Relaxed structures from a DFT study of these cases:
- a 2-atom Rh cluster on bare wurtzite ZnO(10-10)
- a single Rh adatom on bare wurtzite ZnO(10-10)
- a 3-atom Rh cluster on bare wurtzite ZnO(10-10)
- a 4-atom Rh cluster on bare wurtzite ZnO(10-10)
- a 5-atom Rh cluster on bare wurtzite ZnO(10-10)
- a 6-atom Rh cluster on bare wurtzite ZnO(10-10)

They can include metastable forms and reference structures, such as a clean host or a free molecule. Learned potentials proposed many of the starting structures, and made any amorphous part.

A slab (O64RhZn64, net moment 1 μB), relaxed in r2SCAN+rVV10 with the first 64 atoms held:
129
Lattice="12.9027 0 0 0 10.3924 0 0 0 27.8" pbc="T T F"
O 1.607 1.972 2
O 4.833 1.972 2
O 8.059 1.972 2
O 11.284 1.972 2
O 1.607 7.168 2
O 4.833 7.168 2
O 8.059 7.168 2
O 11.284 7.168 2
Zn 1.607 0.163 2.344
Zn 4.833 0.163 2.344
Zn 8.059 0.163 2.344
Zn 11.284 0.163 2.344
Zn 1.607 5.359 2.344
Zn 4.833 5.359 2.344
Zn 8.059 5.359 2.344
Zn 11.284 5.359 2.344
Zn 3.22 2.578 2.815
Zn 6.446 2.578 2.815
Zn 9.671 2.578 2.815
Zn 12.897 2.578 2.815
Zn 3.22 7.774 2.815
Zn 6.446 7.774 2.815
Zn 9.671 7.774 2.815
Zn 12.897 7.774 2.815
O 3.22 4.541 2.964
O 6.446 4.541 2.964
O 9.671 4.541 2.964
O 12.897 4.541 2.964
O 3.22 9.737 2.964
O 6.446 9.737 2.964
O 9.671 9.737 2.964
O 12.897 9.737 2.964
O 3.22 1.941 4.765
O 6.446 1.941 4.765
O 9.671 1.941 4.765
O 12.897 1.941 4.765
O 3.22 7.137 4.765
O 6.446 7.137 4.765
O 9.671 7.137 4.765
O 12.897 7.137 4.765
Zn 3.22 5.179 4.878
Zn 6.446 5.179 4.878
Zn 9.671 5.179 4.878
Zn 12.897 5.179 4.878
Zn 3.22 10.376 4.878
Zn 6.446 10.376 4.878
Zn 9.671 10.376 4.878
Zn 12.897 10.376 4.878
Zn 1.607 2.556 5.675
Zn 4.833 2.556 5.675
Zn 8.059 2.556 5.675
Zn 11.284 2.556 5.675
Zn 1.607 7.752 5.675
Zn 4.833 7.752 5.675
Zn 8.059 7.752 5.675
Zn 11.284 7.752 5.675
O 1.607 4.53 5.758
O 4.833 4.53 5.758
O 8.059 4.53 5.758
O 11.284 4.53 5.758
O 1.607 9.726 5.758
O 4.833 9.726 5.758
O 8.059 9.726 5.758
O 11.284 9.726 5.758
O 4.833 7.123 7.545
O 1.601 1.933 7.561
O 4.833 1.936 7.558
O 8.065 1.933 7.561
O 11.284 1.932 7.561
Zn 1.61 5.163 7.636
Zn 4.833 5.16 7.63
Zn 8.055 5.164 7.636
Zn 11.284 5.154 7.649
O 1.623 7.132 7.56
O 8.042 7.132 7.561
O 11.284 7.127 7.565
Zn 1.599 10.346 7.64
Zn 8.067 10.346 7.64
Zn 11.284 10.345 7.643
Zn 4.833 10.351 7.634
Zn 3.218 2.548 8.447
Zn 6.449 2.547 8.448
Zn 9.674 2.586 8.441
Zn 12.894 2.587 8.441
Zn 0.006 7.763 8.447
Zn 9.66 7.763 8.447
O 3.228 4.511 8.546
O 6.438 4.511 8.546
Zn 3.25 7.8 8.464
Zn 6.416 7.8 8.465
O 3.218 9.759 8.539
O 6.448 9.759 8.539
O 0.002 4.545 8.565
O 9.663 4.545 8.564
O 9.675 9.725 8.552
O 12.894 9.725 8.552
O 3.217 7.152 10.322
O 6.448 7.152 10.323
O 3.234 1.909 10.373
O 6.433 1.909 10.374
O 9.674 1.937 10.353
O 12.895 1.936 10.353
Zn 3.158 5.221 10.416
Zn 6.507 5.22 10.416
O 0.002 7.13 10.369
O 9.663 7.13 10.368
Zn 0.006 5.168 10.521
Zn 9.659 5.168 10.52
Zn 3.26 10.294 10.507
Zn 6.406 10.294 10.508
Zn 9.67 10.36 10.493
Zn 12.898 10.359 10.493
Zn 1.613 2.724 10.976
Zn 4.833 2.693 11.002
Zn 8.055 2.724 10.977
Zn 11.285 2.752 10.976
Zn 11.284 7.949 10.967
Zn 1.628 7.964 10.974
Zn 8.038 7.963 10.974
O 1.632 4.537 11.334
O 8.033 4.537 11.334
O 4.832 4.556 11.276
O 11.284 4.561 11.321
O 4.833 9.626 11.305
O 1.607 9.776 11.319
O 8.058 9.775 11.319
O 11.284 9.76 11.311
Zn 4.832 7.737 11.434
Rh 4.83 5.725 12.922

A slab (O64RhZn64, net moment 1 μB), relaxed in r2SCAN+rVV10 with the first 64 atoms held:
129
Lattice="12.9027 0 0 0 10.3924 0 0 0 27.8" pbc="T T F"
O 1.607 1.972 2
O 4.833 1.972 2
O 8.059 1.972 2
O 11.284 1.972 2
O 1.607 7.168 2
O 4.833 7.168 2
O 8.059 7.168 2
O 11.284 7.168 2
Zn 1.607 0.163 2.344
Zn 4.833 0.163 2.344
Zn 8.059 0.163 2.344
Zn 11.284 0.163 2.344
Zn 1.607 5.359 2.344
Zn 4.833 5.359 2.344
Zn 8.059 5.359 2.344
Zn 11.284 5.359 2.344
Zn 3.22 2.578 2.815
Zn 6.446 2.578 2.815
Zn 9.671 2.578 2.815
Zn 12.897 2.578 2.815
Zn 3.22 7.774 2.815
Zn 6.446 7.774 2.815
Zn 9.671 7.774 2.815
Zn 12.897 7.774 2.815
O 3.22 4.541 2.964
O 6.446 4.541 2.964
O 9.671 4.541 2.964
O 12.897 4.541 2.964
O 3.22 9.737 2.964
O 6.446 9.737 2.964
O 9.671 9.737 2.964
O 12.897 9.737 2.964
O 3.22 1.941 4.765
O 6.446 1.941 4.765
O 9.671 1.941 4.765
O 12.897 1.941 4.765
O 3.22 7.137 4.765
O 6.446 7.137 4.765
O 9.671 7.137 4.765
O 12.897 7.137 4.765
Zn 3.22 5.179 4.878
Zn 6.446 5.179 4.878
Zn 9.671 5.179 4.878
Zn 12.897 5.179 4.878
Zn 3.22 10.376 4.878
Zn 6.446 10.376 4.878
Zn 9.671 10.376 4.878
Zn 12.897 10.376 4.878
Zn 1.607 2.556 5.675
Zn 4.833 2.556 5.675
Zn 8.059 2.556 5.675
Zn 11.284 2.556 5.675
Zn 1.607 7.752 5.675
Zn 4.833 7.752 5.675
Zn 8.059 7.752 5.675
Zn 11.284 7.752 5.675
O 1.607 4.53 5.758
O 4.833 4.53 5.758
O 8.059 4.53 5.758
O 11.284 4.53 5.758
O 1.607 9.726 5.758
O 4.833 9.726 5.758
O 8.059 9.726 5.758
O 11.284 9.726 5.758
O 1.629 7.126 7.541
O 11.262 7.126 7.541
O 1.621 1.933 7.557
O 4.831 1.924 7.562
O 8.061 1.924 7.562
O 11.27 1.933 7.557
Zn 1.615 5.16 7.64
Zn 4.829 5.165 7.642
Zn 8.063 5.165 7.642
Zn 11.277 5.16 7.64
O 4.816 7.144 7.583
O 8.076 7.143 7.583
Zn 1.642 10.356 7.618
Zn 11.249 10.356 7.618
Zn 4.83 10.338 7.652
Zn 8.062 10.338 7.652
Zn 6.446 2.574 8.441
Zn 12.897 2.591 8.402
Zn 12.897 7.76 8.4
Zn 3.226 2.584 8.453
Zn 9.666 2.585 8.453
O 6.446 4.536 8.543
O 12.897 4.531 8.52
Zn 3.192 7.767 8.506
Zn 6.446 7.774 8.452
Zn 9.7 7.766 8.506
O 12.897 9.726 8.45
O 3.222 4.543 8.565
O 9.669 4.543 8.566
O 3.214 9.734 8.583
O 6.446 9.735 8.568
O 9.677 9.733 8.583
O 12.897 7.086 10.219
Zn 12.897 0.008 10.282
O 12.898 1.954 10.314
O 3.217 1.911 10.365
O 6.445 1.931 10.36
O 9.675 1.91 10.364
O 6.447 7.139 10.374
O 3.151 7.17 10.432
O 9.741 7.17 10.433
Zn 3.201 5.195 10.512
Zn 6.446 5.168 10.488
Zn 9.688 5.195 10.514
Zn 12.896 5.154 10.467
Zn 3.212 10.335 10.525
Zn 9.678 10.335 10.524
Zn 6.445 10.354 10.521
Zn 1.609 2.745 10.973
Zn 11.283 2.746 10.971
Zn 4.827 2.758 10.963
Zn 8.065 2.755 10.963
Zn 4.814 7.925 10.997
Zn 8.078 7.927 10.998
Zn 1.489 7.83 11.218
Zn 11.402 7.83 11.221
O 1.597 4.55 11.318
O 4.826 4.569 11.297
O 8.065 4.567 11.297
O 11.293 4.55 11.318
O 4.826 9.742 11.338
O 8.064 9.744 11.338
O 1.533 9.781 11.305
O 11.358 9.782 11.304
Rh 12.895 9.19 12.793

A slab (O64RhZn64, net moment 1 μB), relaxed in PBEsol with the first 64 atoms held:
129
Lattice="12.9027 0 0 0 10.3924 0 0 0 27.8" pbc="T T F"
O 1.607 1.972 2
O 4.833 1.972 2
O 8.059 1.972 2
O 11.284 1.972 2
O 1.607 7.168 2
O 4.833 7.168 2
O 8.059 7.168 2
O 11.284 7.168 2
Zn 1.607 0.163 2.344
Zn 4.833 0.163 2.344
Zn 8.059 0.163 2.344
Zn 11.284 0.163 2.344
Zn 1.607 5.359 2.344
Zn 4.833 5.359 2.344
Zn 8.059 5.359 2.344
Zn 11.284 5.359 2.344
Zn 3.22 2.578 2.815
Zn 6.446 2.578 2.815
Zn 9.671 2.578 2.815
Zn 12.897 2.578 2.815
Zn 3.22 7.774 2.815
Zn 6.446 7.774 2.815
Zn 9.671 7.774 2.815
Zn 12.897 7.774 2.815
O 3.22 4.541 2.964
O 6.446 4.541 2.964
O 9.671 4.541 2.964
O 12.897 4.541 2.964
O 3.22 9.737 2.964
O 6.446 9.737 2.964
O 9.671 9.737 2.964
O 12.897 9.737 2.964
O 3.22 1.941 4.765
O 6.446 1.941 4.765
O 9.671 1.941 4.765
O 12.897 1.941 4.765
O 3.22 7.137 4.765
O 6.446 7.137 4.765
O 9.671 7.137 4.765
O 12.897 7.137 4.765
Zn 3.22 5.179 4.878
Zn 6.446 5.179 4.878
Zn 9.671 5.179 4.878
Zn 12.897 5.179 4.878
Zn 3.22 10.376 4.878
Zn 6.446 10.376 4.878
Zn 9.671 10.376 4.878
Zn 12.897 10.376 4.878
Zn 1.607 2.556 5.675
Zn 4.833 2.556 5.675
Zn 8.059 2.556 5.675
Zn 11.284 2.556 5.675
Zn 1.607 7.752 5.675
Zn 4.833 7.752 5.675
Zn 8.059 7.752 5.675
Zn 11.284 7.752 5.675
O 1.607 4.53 5.758
O 4.833 4.53 5.758
O 8.059 4.53 5.758
O 11.284 4.53 5.758
O 1.607 9.726 5.758
O 4.833 9.726 5.758
O 8.059 9.726 5.758
O 11.284 9.726 5.758
O 1.632 7.129 7.545
O 11.259 7.129 7.545
O 1.623 1.933 7.561
O 4.831 1.925 7.566
O 8.061 1.925 7.567
O 11.268 1.933 7.561
Zn 1.615 5.16 7.643
Zn 4.829 5.165 7.647
Zn 8.062 5.165 7.647
Zn 11.276 5.16 7.644
O 4.815 7.145 7.588
O 8.076 7.145 7.588
Zn 1.644 10.356 7.622
Zn 11.247 10.356 7.622
Zn 4.829 10.338 7.657
Zn 8.062 10.338 7.657
Zn 6.446 2.575 8.45
Zn 12.897 2.595 8.405
Zn 12.897 7.759 8.404
Zn 3.227 2.587 8.462
Zn 9.665 2.587 8.462
O 12.897 4.535 8.529
Zn 3.192 7.768 8.517
Zn 6.446 7.777 8.46
Zn 9.699 7.768 8.517
O 12.897 9.727 8.463
O 3.222 4.547 8.578
O 6.446 4.538 8.555
O 9.669 4.547 8.579
O 3.214 9.737 8.603
O 6.446 9.739 8.582
O 9.678 9.737 8.603
O 12.897 7.081 10.223
Zn 12.897 0.02 10.289
O 12.897 1.964 10.321
O 3.218 1.914 10.379
O 6.446 1.932 10.376
O 9.674 1.914 10.379
O 6.446 7.142 10.387
O 3.146 7.176 10.45
O 9.745 7.176 10.45
Zn 3.201 5.199 10.534
Zn 6.446 5.173 10.507
Zn 9.69 5.199 10.534
Zn 12.897 5.154 10.484
Zn 3.221 10.343 10.547
Zn 9.671 10.343 10.547
Zn 6.446 10.356 10.543
Zn 1.61 2.764 10.969
Zn 4.828 2.776 10.96
Zn 8.064 2.776 10.96
Zn 11.282 2.764 10.969
Zn 4.813 7.941 10.994
Zn 8.078 7.941 10.994
Zn 1.481 7.842 11.226
Zn 11.41 7.841 11.227
O 1.597 4.562 11.349
O 4.827 4.581 11.328
O 8.065 4.58 11.328
O 11.294 4.562 11.349
O 1.532 9.804 11.339
O 11.359 9.804 11.339
O 4.828 9.751 11.372
O 8.063 9.752 11.372
Rh 12.896 9.224 12.736

A slab (O64RhZn64, net moment 1 μB), relaxed in rev-vdW-DF2 with the first 64 atoms held:
129
Lattice="12.9027 0 0 0 10.3924 0 0 0 27.8" pbc="T T F"
O 1.607 1.972 2
O 4.833 1.972 2
O 8.059 1.972 2
O 11.284 1.972 2
O 1.607 7.168 2
O 4.833 7.168 2
O 8.059 7.168 2
O 11.284 7.168 2
Zn 1.607 0.163 2.344
Zn 4.833 0.163 2.344
Zn 8.059 0.163 2.344
Zn 11.284 0.163 2.344
Zn 1.607 5.359 2.344
Zn 4.833 5.359 2.344
Zn 8.059 5.359 2.344
Zn 11.284 5.359 2.344
Zn 3.22 2.578 2.815
Zn 6.446 2.578 2.815
Zn 9.671 2.578 2.815
Zn 12.897 2.578 2.815
Zn 3.22 7.774 2.815
Zn 6.446 7.774 2.815
Zn 9.671 7.774 2.815
Zn 12.897 7.774 2.815
O 3.22 4.541 2.964
O 6.446 4.541 2.964
O 9.671 4.541 2.964
O 12.897 4.541 2.964
O 3.22 9.737 2.964
O 6.446 9.737 2.964
O 9.671 9.737 2.964
O 12.897 9.737 2.964
O 3.22 1.941 4.765
O 6.446 1.941 4.765
O 9.671 1.941 4.765
O 12.897 1.941 4.765
O 3.22 7.137 4.765
O 6.446 7.137 4.765
O 9.671 7.137 4.765
O 12.897 7.137 4.765
Zn 3.22 5.179 4.878
Zn 6.446 5.179 4.878
Zn 9.671 5.179 4.878
Zn 12.897 5.179 4.878
Zn 3.22 10.376 4.878
Zn 6.446 10.376 4.878
Zn 9.671 10.376 4.878
Zn 12.897 10.376 4.878
Zn 1.607 2.556 5.675
Zn 4.833 2.556 5.675
Zn 8.059 2.556 5.675
Zn 11.284 2.556 5.675
Zn 1.607 7.752 5.675
Zn 4.833 7.752 5.675
Zn 8.059 7.752 5.675
Zn 11.284 7.752 5.675
O 1.607 4.53 5.758
O 4.833 4.53 5.758
O 8.059 4.53 5.758
O 11.284 4.53 5.758
O 1.607 9.726 5.758
O 4.833 9.726 5.758
O 8.059 9.726 5.758
O 11.284 9.726 5.758
O 1.623 1.935 7.581
O 4.83 1.926 7.588
O 8.061 1.926 7.588
O 11.268 1.935 7.581
O 1.63 7.13 7.567
O 4.816 7.146 7.61
O 8.076 7.146 7.61
O 11.261 7.13 7.567
Zn 1.645 10.346 7.645
Zn 11.246 10.346 7.645
Zn 1.616 5.15 7.668
Zn 4.829 5.156 7.672
Zn 8.062 5.156 7.672
Zn 11.275 5.15 7.668
Zn 4.829 10.328 7.683
Zn 8.062 10.329 7.683
Zn 3.226 2.572 8.522
Zn 6.446 2.561 8.509
Zn 9.666 2.573 8.522
Zn 12.897 2.581 8.464
Zn 12.897 7.742 8.469
Zn 6.446 7.763 8.519
O 12.897 9.725 8.513
O 3.222 4.546 8.637
O 6.446 4.538 8.615
O 9.669 4.546 8.637
O 12.897 4.535 8.587
Zn 3.192 7.754 8.573
Zn 9.7 7.754 8.574
O 6.446 9.738 8.642
O 3.213 9.736 8.661
O 9.678 9.735 8.661
O 12.897 7.091 10.311
O 12.897 1.953 10.392
Zn 12.897 10.385 10.359
O 3.216 1.908 10.453
O 6.446 1.927 10.45
O 9.676 1.908 10.453
O 6.446 7.139 10.462
O 3.147 7.17 10.522
O 9.744 7.17 10.522
Zn 12.897 5.147 10.557
Zn 3.2 5.183 10.61
Zn 6.446 5.157 10.585
Zn 9.691 5.183 10.611
Zn 3.214 10.325 10.626
Zn 6.445 10.341 10.622
Zn 9.678 10.325 10.626
Zn 1.605 2.734 11.117
Zn 4.826 2.747 11.109
Zn 8.066 2.746 11.109
Zn 11.287 2.734 11.117
Zn 4.813 7.914 11.142
Zn 8.079 7.915 11.142
O 4.827 4.572 11.444
O 8.065 4.571 11.444
Zn 1.488 7.816 11.363
Zn 11.404 7.815 11.364
O 1.518 9.794 11.45
O 11.374 9.794 11.449
O 1.594 4.553 11.461
O 11.297 4.553 11.461
O 4.824 9.745 11.489
O 8.067 9.746 11.489
Rh 12.896 9.204 12.911

A slab (O64Rh2Zn64, net moment 4 μB), relaxed in r2SCAN+rVV10 with the first 64 atoms held:
130
Lattice="12.9027 0 0 0 10.3924 0 0 0 27.8" pbc="T T F"
O 1.607 1.972 2
O 4.833 1.972 2
O 8.059 1.972 2
O 11.284 1.972 2
O 1.607 7.168 2
O 4.833 7.168 2
O 8.059 7.168 2
O 11.284 7.168 2
Zn 1.607 0.163 2.344
Zn 4.833 0.163 2.344
Zn 8.059 0.163 2.344
Zn 11.284 0.163 2.344
Zn 1.607 5.359 2.344
Zn 4.833 5.359 2.344
Zn 8.059 5.359 2.344
Zn 11.284 5.359 2.344
Zn 3.22 2.578 2.815
Zn 6.446 2.578 2.815
Zn 9.671 2.578 2.815
Zn 12.897 2.578 2.815
Zn 3.22 7.774 2.815
Zn 6.446 7.774 2.815
Zn 9.671 7.774 2.815
Zn 12.897 7.774 2.815
O 3.22 4.541 2.964
O 6.446 4.541 2.964
O 9.671 4.541 2.964
O 12.897 4.541 2.964
O 3.22 9.737 2.964
O 6.446 9.737 2.964
O 9.671 9.737 2.964
O 12.897 9.737 2.964
O 3.22 1.941 4.765
O 6.446 1.941 4.765
O 9.671 1.941 4.765
O 12.897 1.941 4.765
O 3.22 7.137 4.765
O 6.446 7.137 4.765
O 9.671 7.137 4.765
O 12.897 7.137 4.765
Zn 3.22 5.179 4.878
Zn 6.446 5.179 4.878
Zn 9.671 5.179 4.878
Zn 12.897 5.179 4.878
Zn 3.22 10.376 4.878
Zn 6.446 10.376 4.878
Zn 9.671 10.376 4.878
Zn 12.897 10.376 4.878
Zn 1.607 2.556 5.675
Zn 4.833 2.556 5.675
Zn 8.059 2.556 5.675
Zn 11.284 2.556 5.675
Zn 1.607 7.752 5.675
Zn 4.833 7.752 5.675
Zn 8.059 7.752 5.675
Zn 11.284 7.752 5.675
O 1.607 4.53 5.758
O 4.833 4.53 5.758
O 8.059 4.53 5.758
O 11.284 4.53 5.758
O 1.607 9.726 5.758
O 4.833 9.726 5.758
O 8.059 9.726 5.758
O 11.284 9.726 5.758
O 1.607 7.126 7.543
O 4.833 7.126 7.543
O 1.595 1.941 7.559
O 4.845 1.941 7.559
O 8.063 1.931 7.561
O 11.28 1.931 7.561
Zn 1.61 5.167 7.627
Zn 4.83 5.167 7.627
Zn 8.056 5.167 7.641
Zn 11.286 5.167 7.641
O 8.036 7.137 7.578
O 11.307 7.137 7.578
Zn 8.064 10.339 7.643
Zn 11.279 10.339 7.643
Zn 1.586 10.355 7.632
Zn 4.854 10.354 7.632
Zn 3.22 2.522 8.444
Zn 6.455 2.565 8.448
Zn 9.672 2.59 8.439
Zn 12.888 2.565 8.448
Zn 3.22 7.842 8.419
O 3.22 4.489 8.54
Zn 0.038 7.778 8.502
Zn 6.403 7.778 8.502
Zn 9.672 7.758 8.452
O 6.452 9.74 8.548
O 12.891 9.739 8.549
O 3.22 9.797 8.512
O 0.006 4.53 8.565
O 6.434 4.53 8.565
O 9.671 4.55 8.568
O 9.672 9.72 8.551
O 3.22 7.172 10.221
O 9.672 1.935 10.348
Zn 3.22 5.257 10.348
O -0.001 1.916 10.367
O 3.22 1.909 10.381
O 6.441 1.917 10.367
O 0.034 7.149 10.398
O 6.407 7.149 10.397
O 9.671 7.133 10.381
Zn 6.492 5.211 10.451
Zn 9.671 5.17 10.531
Zn 12.85 5.211 10.451
Zn 0.028 10.301 10.51
Zn 3.22 10.261 10.488
Zn 6.412 10.302 10.509
Zn 9.672 10.354 10.493
Zn 1.607 2.681 10.991
Zn 4.834 2.682 10.992
Zn 8.059 2.728 10.979
Zn 11.285 2.728 10.979
Zn 8.036 7.954 10.978
Zn 11.308 7.952 10.979
O 1.61 4.538 11.337
O 4.83 4.539 11.338
O 8.043 4.54 11.336
O 11.299 4.541 11.336
O 1.617 9.68 11.308
O 4.823 9.681 11.307
O 8.059 9.769 11.314
O 11.284 9.768 11.315
Zn 1.706 7.798 11.376
Zn 4.734 7.798 11.374
Rh 2.064 5.811 12.942
Rh 4.377 5.812 12.943

A slab (O64Rh2Zn64), relaxed in r2SCAN+rVV10 with the first 64 atoms held:
130
Lattice="12.9027 0 0 0 10.3924 0 0 0 27.8" pbc="T T F"
O 1.607 1.972 2
O 4.833 1.972 2
O 8.059 1.972 2
O 11.284 1.972 2
O 1.607 7.168 2
O 4.833 7.168 2
O 8.059 7.168 2
O 11.284 7.168 2
Zn 1.607 0.163 2.344
Zn 4.833 0.163 2.344
Zn 8.059 0.163 2.344
Zn 11.284 0.163 2.344
Zn 1.607 5.359 2.344
Zn 4.833 5.359 2.344
Zn 8.059 5.359 2.344
Zn 11.284 5.359 2.344
Zn 3.22 2.578 2.815
Zn 6.446 2.578 2.815
Zn 9.671 2.578 2.815
Zn 12.897 2.578 2.815
Zn 3.22 7.774 2.815
Zn 6.446 7.774 2.815
Zn 9.671 7.774 2.815
Zn 12.897 7.774 2.815
O 3.22 4.541 2.964
O 6.446 4.541 2.964
O 9.671 4.541 2.964
O 12.897 4.541 2.964
O 3.22 9.737 2.964
O 6.446 9.737 2.964
O 9.671 9.737 2.964
O 12.897 9.737 2.964
O 3.22 1.941 4.765
O 6.446 1.941 4.765
O 9.671 1.941 4.765
O 12.897 1.941 4.765
O 3.22 7.137 4.765
O 6.446 7.137 4.765
O 9.671 7.137 4.765
O 12.897 7.137 4.765
Zn 3.22 5.179 4.878
Zn 6.446 5.179 4.878
Zn 9.671 5.179 4.878
Zn 12.897 5.179 4.878
Zn 3.22 10.376 4.878
Zn 6.446 10.376 4.878
Zn 9.671 10.376 4.878
Zn 12.897 10.376 4.878
Zn 1.607 2.556 5.675
Zn 4.833 2.556 5.675
Zn 8.059 2.556 5.675
Zn 11.284 2.556 5.675
Zn 1.607 7.752 5.675
Zn 4.833 7.752 5.675
Zn 8.059 7.752 5.675
Zn 11.284 7.752 5.675
O 1.607 4.53 5.758
O 4.833 4.53 5.758
O 8.059 4.53 5.758
O 11.284 4.53 5.758
O 1.607 9.726 5.758
O 4.833 9.726 5.758
O 8.059 9.726 5.758
O 11.284 9.726 5.758
O 4.833 1.939 7.55
O 4.833 7.132 7.541
O 1.622 1.946 7.564
O 8.044 1.946 7.564
O 11.284 1.92 7.574
Zn 1.597 5.159 7.644
Zn 4.833 5.164 7.629
Zn 8.069 5.159 7.644
Zn 11.284 5.161 7.644
O 1.605 7.139 7.572
O 8.061 7.139 7.573
O 11.285 7.148 7.581
Zn 1.565 10.373 7.608
Zn 4.833 10.374 7.59
Zn 8.101 10.373 7.609
Zn 11.284 10.336 7.674
O 3.209 9.675 8.44
O 6.457 9.674 8.44
Zn 0.003 2.564 8.465
Zn 9.663 2.564 8.465
Zn 3.25 2.653 8.452
Zn 6.416 2.653 8.452
Zn 3.242 7.683 8.501
Zn 6.424 7.683 8.501
Zn 0.005 7.784 8.471
Zn 9.661 7.785 8.471
O 9.677 4.527 8.551
O 12.892 4.527 8.551
O 3.221 4.599 8.555
O 6.445 4.6 8.554
O 0.009 9.75 8.618
O 9.655 9.751 8.618
Zn 3.165 0.001 10.191
Zn 6.499 0.002 10.191
O 3.198 1.942 10.282
O 6.468 1.943 10.282
O 0.025 1.923 10.396
O 9.64 1.923 10.397
O 3.349 7.139 10.415
O 6.318 7.14 10.415
O 0.017 7.154 10.388
O 9.651 7.154 10.388
Zn 0.002 5.173 10.494
Zn 9.665 5.173 10.494
Zn 3.337 5.133 10.556
Zn 6.328 5.134 10.555
Zn 0.019 10.355 10.589
Zn 9.645 10.355 10.589
Zn 11.284 2.732 10.97
Zn 1.651 2.807 10.969
Zn 8.015 2.807 10.969
Zn 11.285 7.939 11.005
Zn 1.689 7.817 11.056
Zn 7.979 7.816 11.055
O 4.833 4.261 11.318
O 1.635 4.62 11.299
O 8.03 4.621 11.298
O 11.284 4.551 11.283
Zn 4.834 8.205 11.278
Zn 4.833 2.363 11.434
O 11.284 9.753 11.358
O 1.627 9.659 11.461
O 8.037 9.657 11.461
Rh 3.516 10.012 12.461
Rh 6.149 10.019 12.461
O 4.83 0.916 12.894

A slab (O64Rh2Zn64, net moment 4 μB), relaxed in PBEsol with the first 64 atoms held:
130
Lattice="12.9027 0 0 0 10.3924 0 0 0 27.8" pbc="T T F"
O 1.607 1.972 2
O 4.833 1.972 2
O 8.059 1.972 2
O 11.284 1.972 2
O 1.607 7.168 2
O 4.833 7.168 2
O 8.059 7.168 2
O 11.284 7.168 2
Zn 1.607 0.163 2.344
Zn 4.833 0.163 2.344
Zn 8.059 0.163 2.344
Zn 11.284 0.163 2.344
Zn 1.607 5.359 2.344
Zn 4.833 5.359 2.344
Zn 8.059 5.359 2.344
Zn 11.284 5.359 2.344
Zn 3.22 2.578 2.815
Zn 6.446 2.578 2.815
Zn 9.671 2.578 2.815
Zn 12.897 2.578 2.815
Zn 3.22 7.774 2.815
Zn 6.446 7.774 2.815
Zn 9.671 7.774 2.815
Zn 12.897 7.774 2.815
O 3.22 4.541 2.964
O 6.446 4.541 2.964
O 9.671 4.541 2.964
O 12.897 4.541 2.964
O 3.22 9.737 2.964
O 6.446 9.737 2.964
O 9.671 9.737 2.964
O 12.897 9.737 2.964
O 3.22 1.941 4.765
O 6.446 1.941 4.765
O 9.671 1.941 4.765
O 12.897 1.941 4.765
O 3.22 7.137 4.765
O 6.446 7.137 4.765
O 9.671 7.137 4.765
O 12.897 7.137 4.765
Zn 3.22 5.179 4.878
Zn 6.446 5.179 4.878
Zn 9.671 5.179 4.878
Zn 12.897 5.179 4.878
Zn 3.22 10.376 4.878
Zn 6.446 10.376 4.878
Zn 9.671 10.376 4.878
Zn 12.897 10.376 4.878
Zn 1.607 2.556 5.675
Zn 4.833 2.556 5.675
Zn 8.059 2.556 5.675
Zn 11.284 2.556 5.675
Zn 1.607 7.752 5.675
Zn 4.833 7.752 5.675
Zn 8.059 7.752 5.675
Zn 11.284 7.752 5.675
O 1.607 4.53 5.758
O 4.833 4.53 5.758
O 8.059 4.53 5.758
O 11.284 4.53 5.758
O 1.607 9.726 5.758
O 4.833 9.726 5.758
O 8.059 9.726 5.758
O 11.284 9.726 5.758
O 1.606 7.128 7.547
O 4.834 7.128 7.547
O 1.598 1.942 7.565
O 4.843 1.942 7.565
O 8.061 1.931 7.566
O 11.281 1.931 7.566
Zn 1.61 5.167 7.632
Zn 4.83 5.167 7.632
Zn 8.057 5.165 7.646
Zn 11.286 5.165 7.646
O 8.037 7.136 7.58
O 11.306 7.136 7.58
Zn 8.063 10.338 7.648
Zn 11.28 10.338 7.648
Zn 1.588 10.354 7.636
Zn 4.852 10.353 7.636
Zn 9.671 2.588 8.447
Zn 3.22 7.843 8.424
Zn 3.22 2.523 8.459
Zn 6.453 2.564 8.459
Zn 12.889 2.564 8.459
Zn 0.035 7.779 8.507
Zn 6.405 7.779 8.507
Zn 9.671 7.758 8.458
O 3.22 9.798 8.529
O 0.007 4.531 8.576
O 3.22 4.493 8.557
O 6.433 4.531 8.576
O 9.671 4.549 8.578
O 6.45 9.742 8.562
O 9.671 9.722 8.562
O 12.892 9.742 8.562
O 3.22 7.178 10.229
O 0.001 1.912 10.385
O 3.22 1.905 10.402
O 6.44 1.912 10.385
O 9.672 1.93 10.361
Zn 3.22 5.264 10.367
O 0.029 7.149 10.406
O 6.412 7.149 10.406
O 9.671 7.129 10.391
Zn 6.502 5.213 10.464
Zn 9.671 5.168 10.545
Zn 12.841 5.213 10.464
Zn 0.03 10.297 10.529
Zn 3.22 10.254 10.511
Zn 6.41 10.297 10.529
Zn 9.671 10.351 10.511
Zn 1.607 2.691 10.999
Zn 4.834 2.691 10.999
Zn 8.06 2.739 10.974
Zn 11.284 2.74 10.974
Zn 8.039 7.966 10.972
Zn 11.304 7.966 10.972
O 1.616 9.68 11.338
O 4.824 9.679 11.338
O 8.059 9.775 11.342
O 11.284 9.775 11.342
O 1.603 4.547 11.365
O 4.837 4.548 11.366
O 8.046 4.545 11.362
O 11.297 4.545 11.362
Zn 1.701 7.796 11.382
Zn 4.739 7.795 11.382
Rh 2.067 5.816 12.932
Rh 4.372 5.816 12.932
